Relaxed point defects in PtSeGa (P21/c)

Each is one defect in a periodic cell, named by the atoms that it adds and removes. Nearby atoms may have rearranged, and its site needn't be the most stable one. Unless it was free, the lattice is the bulk crystal's, which may come from another functional.

One Ga vacancy (Ga23Pt24Se24), relaxed in r2SCAN:
71
Lattice="1.007 0 11.4469 8.8829 -6.2748 -5.9878 19.7798 0 10.9181" pbc="T T T"
Se 9.33 -5.536 -2.383
Ga 6.193 -3.997 -2.126
Pt 11.622 -6.254 -1.519
Se 4.515 -2.456 -0.925
Ga 17.274 -5.422 0.539
Se 8.053 -3.847 0.577
Ga 11.062 -5.397 0.75
Pt 0.845 -0.13 1.154
Pt 10.33 -3.173 1.468
Ga 6.379 -2.222 1.622
Se 3.164 -0.735 1.987
Se 19.209 -5.58 3.127
Se 12.955 -5.54 3.3
Ga 15.986 -4.061 3.47
Ga 9.784 -4.016 3.719
Pt 12.171 -3.1 3.651
Pt 5.792 -3.116 3.833
Pt 21.554 -6.255 3.953
Ga 5.079 -0.879 4.523
Se 8.086 -2.369 4.585
Se 14.35 -2.433 4.6
Ga 27.195 -5.396 6.004
Se 17.904 -3.877 5.994
Ga 20.961 -5.383 6.192
Pt 23.33 -6.268 6.254
Ga 14.656 -5.354 6.336
Pt 17.018 -6.27 6.451
Pt 10.714 -0.097 6.677
Pt 20.207 -3.154 6.848
Pt 4.528 -0.017 6.784
Pt 7.617 -3.154 7.016
Pt 14.039 -3.098 6.999
Ga 16.371 -2.224 7.103
Se 10.059 -2.533 7.334
Se 13.107 -0.758 7.478
Se 6.808 -0.762 7.624
Se 22.854 -5.544 8.722
Se 16.583 -5.528 8.902
Ga 19.638 -4.034 9.097
Pt 22.002 -3.14 9.139
Ga 13.379 -4.028 9.225
Pt 15.778 -3.103 9.329
Pt 25.179 -6.234 9.552
Pt 18.882 -6.262 9.725
Pt 9.5 -3.145 9.72
Ga 15.027 -0.862 9.98
Pt 6.372 -0.02 10.108
Se 18.039 -2.404 10.223
Ga 8.728 -0.911 10.227
Ga 2.48 -0.915 10.35
Se 11.97 -2.411 10.478
Se 21.5 -3.999 11.624
Ga 24.585 -5.409 11.807
Se 15.276 -3.882 11.804
Pt 26.962 -6.267 11.874
Pt 23.821 -3.175 12.441
Pt 17.561 -3.174 12.672
Ga 19.934 -2.378 12.738
Ga 13.65 -2.232 12.778
Se 16.721 -0.743 13.113
Se 10.471 -0.725 13.267
Se 26.498 -5.515 14.337
Ga 23.236 -4.021 14.706
Pt 19.352 -3.136 14.999
Pt 28.799 -6.262 15.233
Ga 18.635 -0.876 15.623
Se 21.65 -2.4 15.837
Ga 12.35 -0.91 15.811
Se 25.144 -3.863 17.225
Ga 23.555 -2.24 18.355
Se 20.358 -0.732 18.752
